Relaxed surfaces of TaBe3 (R-3m)

Miller indices refer to the conventional cell with roughly a = 4.5 Å, c = 20.9 Å. A slab's termination, or an adsorbate's site, needn't be the most stable one. Unless it was free, the lattice is the bulk crystal's, which may come from another functional.

A (0001) slab (18 Be and 6 Ta atoms), relaxed in r2SCAN with the first 12 atoms held:
24
Lattice="4.5464 0 0 -2.2732 3.9373 0 0 0 27.1424" pbc="T T F"
Be 0 0 6.057
Be 0 2.625 6.084
Ta 2.273 1.312 6.401
Be 0 1.295 7.873
Be -1.152 3.29 7.873
Be 1.152 3.29 7.873
Ta 2.273 1.312 9.158
Be 0 2.625 9.704
Ta 0 0 10.259
Be 2.273 0.025 11.486
Be 1.158 1.956 11.486
Be 3.388 1.956 11.486
Ta 0 0 13.157
Be 2.273 1.312 13.218
Be 0 2.625 13.155
Be -1.111 1.983 14.873
Be 1.111 1.983 14.873
Be 0 3.908 14.873
Ta 0 0 16.158
Be 2.273 1.312 16.626
Ta 0 2.625 17.228
Be 1.145 0.661 18.352
Be 3.401 0.661 18.352
Be 2.273 2.615 18.352

A (0001) slab with O added as an adsorbate (54 Be, 1 O and 18 Ta atoms), relaxed in r2SCAN with the first 36 atoms held:
73
Lattice="0 7.8746 0 -6.8196 3.9373 0 0 0 27.1424" pbc="T T F"
Be -1.145 0.661 6.281
Be -2.273 2.615 6.281
Be -5.674 4.599 6.281
Be -3.419 4.599 6.281
Be -1.128 4.599 6.281
Be -4.546 6.552 6.281
Be 0 6.552 6.281
Be -5.692 8.536 6.281
Be -3.401 8.536 6.281
Ta -4.546 2.625 7.405
Ta 0 2.625 7.405
Ta -2.273 6.562 7.405
Be -2.273 1.312 8.006
Be -4.546 5.25 8.006
Be 0 5.25 8.006
Ta 0 0 8.474
Ta -2.273 3.937 8.474
Ta -4.546 7.875 8.474
Be -3.431 1.981 9.764
Be -1.115 1.981 9.764
Be -4.546 3.913 9.764
Be 0 3.913 9.764
Be -5.704 5.918 9.764
Be -3.388 5.918 9.764
Be -1.158 5.918 9.764
Be -2.273 7.85 9.764
Be -5.662 9.856 9.764
Be -2.273 1.312 11.435
Be -4.546 5.25 11.435
Be 0 5.25 11.435
Ta 0 0 11.46
Be -4.546 2.625 11.486
Be 0 2.625 11.486
Ta -2.273 3.937 11.46
Be -2.273 6.562 11.486
Ta -4.546 7.875 11.46
Be -3.393 1.959 13.145
Be -4.541 3.959 13.147
Be -5.699 9.828 13.147
Be -1.151 1.965 13.151
Be -5.666 5.902 13.151
Be -3.425 5.896 13.151
Be -1.124 5.893 13.151
Be -6.818 7.893 13.151
Be -2.278 7.889 13.151
Ta -6.817 3.936 14.361
Ta -2.275 3.939 14.384
Ta -4.548 7.875 14.384
Be -4.525 2.612 14.921
Be -6.817 6.565 14.946
Be -2.274 6.559 14.946
Ta -2.269 1.31 15.463
Ta -4.552 5.24 15.503
Ta -6.814 9.196 15.503
Be -5.704 3.293 16.624
Be -0.006 1.305 16.774
Be -3.377 3.287 16.774
Be -1.141 3.293 16.767
Be -2.275 5.231 16.786
Be -5.668 7.229 16.786
Be -3.423 7.217 16.767
Be -1.133 7.228 16.774
Be -4.535 9.156 16.774
Ta -2.257 1.303 18.218
Ta -4.595 5.164 18.265
Ta -6.77 9.272 18.265
Be -0.01 2.71 18.582
Be -2.19 3.956 18.601
Be -2.352 6.529 18.582
Be -4.521 7.793 18.601
Be -4.372 2.524 18.721
Be -0.15 0.086 18.752
O -5.669 3.273 19.094

A (0001) slab with O added as an adsorbate (54 Be, 1 O and 18 Ta atoms), relaxed in r2SCAN with the first 36 atoms held:
73
Lattice="0 7.8746 0 -6.8196 3.9373 0 0 0 27.1424" pbc="T T F"
Be 0 0 6.057
Be -4.546 2.625 6.084
Be 0 2.625 6.084
Be -2.273 3.937 6.057
Be -2.273 6.562 6.084
Be -4.546 7.875 6.057
Ta -2.273 1.312 6.401
Ta -4.546 5.25 6.401
Ta 0 5.25 6.401
Be 0 1.295 7.873
Be -5.698 3.29 7.873
Be -3.395 3.29 7.873
Be -1.152 3.29 7.873
Be -2.273 5.232 7.873
Be -5.668 7.227 7.873
Be -3.425 7.227 7.873
Be -1.122 7.227 7.873
Be -4.546 9.17 7.873
Ta -2.273 1.312 9.158
Ta -4.546 5.25 9.158
Ta 0 5.25 9.158
Be -4.546 2.625 9.704
Be 0 2.625 9.704
Be -2.273 6.562 9.704
Ta 0 0 10.259
Ta -2.273 3.937 10.259
Ta -4.546 7.875 10.259
Be -3.388 1.956 11.486
Be -1.158 1.956 11.486
Be -4.546 3.962 11.486
Be 0 3.962 11.486
Be -5.662 5.894 11.486
Be -3.431 5.894 11.486
Be -1.115 5.894 11.486
Be -2.273 7.899 11.486
Be -5.704 9.831 11.486
Be -2.274 1.312 13.219
Be -0.008 2.629 13.156
Ta -6.815 3.94 13.155
Ta -2.279 3.94 13.155
Be -4.547 5.25 13.221
Be -0.001 5.25 13.219
Be -2.266 6.566 13.155
Ta -4.547 7.868 13.155
Be -4.547 10.491 13.156
Be -1.123 1.993 14.877
Be -4.547 3.897 14.86
Be -0.015 3.912 14.877
Be -5.719 5.926 14.86
Be -3.375 5.926 14.86
Be -1.152 5.93 14.877
Be -2.26 7.849 14.877
Be -5.655 9.843 14.877
Be -3.439 9.843 14.877
Ta -6.788 3.955 16.206
Ta -2.306 3.955 16.206
Ta -4.547 7.837 16.206
Be -4.547 5.249 16.578
Be -0.001 5.249 16.616
Be -2.274 9.187 16.616
Ta -0.057 2.657 17.199
Ta -2.218 6.594 17.199
Ta -4.547 10.435 17.199
Be -2.253 2.583 18.367
Be -1.091 4.595 18.368
Be -0.022 6.52 18.367
Be -1.184 8.533 18.367
Be -5.709 8.569 18.367
Be -3.386 8.569 18.368
Be -5.687 4.591 18.451
Be -3.407 4.591 18.451
Be -4.547 6.566 18.451
O -4.547 5.249 19.286
